Relaxed structures: Amm2 KNbO3(100) on Fm-3m MgSe(100)

2 cells of KNbO3(100) on 2 of MgSe(100), with [001] along [001]; the film is strained by −4.1% and −4.4% in the plane and +6.6% along its normal. The learned potential PET-MAD placed the film on the substrate, for up to three pairs of terminations. DFT then relaxed up to 6 Å on each side of the interface, with the rest of the substrate held and the rest of the film rigid, and the same atoms of each slab alone.

The interface (10 K, 14 Mg, 10 Nb, 30 O and 14 Se atoms), relaxed in r2SCAN+rVV10:
78
Lattice="3.8544 3.8544 0 -3.8544 3.8544 0 0 0 56" pbc="T T F"
Se -1.921 5.774 7.447
Se 1.934 5.774 7.447
Mg -3.849 3.851 7.66
Mg 0.005 3.851 7.66
Mg -1.926 1.928 10.184
Mg 1.928 1.928 10.184
Se -0.002 3.852 10.29
Se -0.002 7.706 10.29
Mg 0 0 12.978
Se -1.927 1.927 12.978
Se 1.927 1.927 12.978
Mg 0 3.854 12.978
Se 0 0 15.704
Mg -1.927 1.927 15.704
Mg 1.927 1.927 15.704
Se 0 3.854 15.704
Mg 0 0 18.429
Se -1.927 1.927 18.429
Se 1.927 1.927 18.429
Mg 0 3.854 18.429
Mg -1.927 1.94 21.115
Se 0.002 3.865 21.098
Se 0.003 0.016 21.204
Mg 1.932 1.942 21.25
Mg 0.004 3.88 23.627
Se -1.937 1.953 23.806
Se 1.941 1.956 24.123
Mg -0.014 0.058 24.349
O 0.001 0.107 26.489
K -1.885 2.091 26.726
Nb 0.019 0.143 28.288
O 0.019 2.103 28.647
O -1.882 3.989 28.669
O 1.928 4.019 28.681
O 0.03 5.904 28.677
Nb 0.022 4.002 29.012
K -1.904 2.084 30.809
K 1.953 2.083 30.773
O 0.016 3.997 30.921
O 0.017 0.151 31.044
Nb 0.03 0.166 32.885
Nb 0.03 4.02 32.885
O -0.03 2.054 33.162
O -1.936 3.961 33.161
O 1.919 3.961 33.161
O -0.03 5.909 33.162
K -1.922 2.068 35.11
K 1.933 2.068 35.11
O -0.007 0.129 35.286
O -0.007 3.983 35.286
Nb 0.03 0.166 37.112
Nb 0.03 4.02 37.112
O -0.03 2.054 37.389
O -1.936 3.961 37.388
O 1.919 3.961 37.388
O -0.03 5.909 37.389
K -1.922 2.068 39.337
K 1.933 2.068 39.337
O -0.007 0.129 39.513
O -0.007 3.983 39.513
Nb 0.03 0.166 41.338
Nb 0.03 4.02 41.338
O -0.03 2.054 41.615
O -1.936 3.961 41.614
O 1.919 3.961 41.614
O -0.03 5.909 41.615
O -0.002 0.132 43.545
K -1.926 2.06 43.587
K 1.924 2.06 43.58
O 0 3.987 43.655
Nb -0.003 0.131 45.363
O -0.001 2.006 45.778
O 1.974 3.938 45.768
O -1.978 4.02 45.779
O -0.003 5.961 45.777
Nb -0.003 3.986 45.929
O 0.006 3.988 47.728
K 1.918 2.05 47.882

The strained slab of Amm2 KNbO3(100) alone (10 K, 10 Nb and 30 O atoms), relaxed in r2SCAN+rVV10:
50
Lattice="3.8544 3.8544 0 -3.8544 3.8544 0 0 0 34.56" pbc="T T F"
O 0.001 0.424 6.665
K -1.927 2.351 6.655
Nb 0 0.425 8.434
O -0.014 2.389 8.772
O -1.887 4.26 8.766
O 1.89 4.298 8.765
O 0.018 6.17 8.772
Nb 0.001 4.28 9.148
K -1.923 2.356 10.947
K 1.93 2.354 10.919
O -0.002 4.277 11.056
O -0.005 0.419 11.173
Nb 0.009 0.434 13.02
Nb 0.009 4.288 13.02
O -0.051 2.322 13.298
O -1.956 4.229 13.296
O 1.898 4.229 13.296
O -0.051 6.177 13.298
K -1.942 2.336 15.245
K 1.912 2.336 15.245
O -0.028 0.397 15.421
O -0.028 4.251 15.421
Nb 0.009 0.434 17.247
Nb 0.009 4.288 17.247
O -0.051 2.322 17.524
O -1.956 4.229 17.523
O 1.898 4.229 17.523
O -0.051 6.177 17.524
K -1.942 2.336 19.472
K 1.912 2.336 19.472
O -0.028 0.397 19.648
O -0.028 4.251 19.648
Nb 0.009 0.434 21.474
Nb 0.009 4.288 21.474
O -1.956 4.229 21.75
O 1.898 4.229 21.75
O -0.051 2.322 21.751
O -0.051 6.177 21.751
O -0.022 0.4 23.681
K -1.946 2.328 23.723
K 1.903 2.328 23.715
O -0.021 4.255 23.791
Nb -0.024 0.399 25.499
O -0.021 2.273 25.913
O 1.953 4.206 25.903
O -1.999 4.288 25.914
O -0.023 6.229 25.912
Nb -0.024 4.254 26.064
O -0.014 4.256 27.863
K 1.897 2.318 28.017
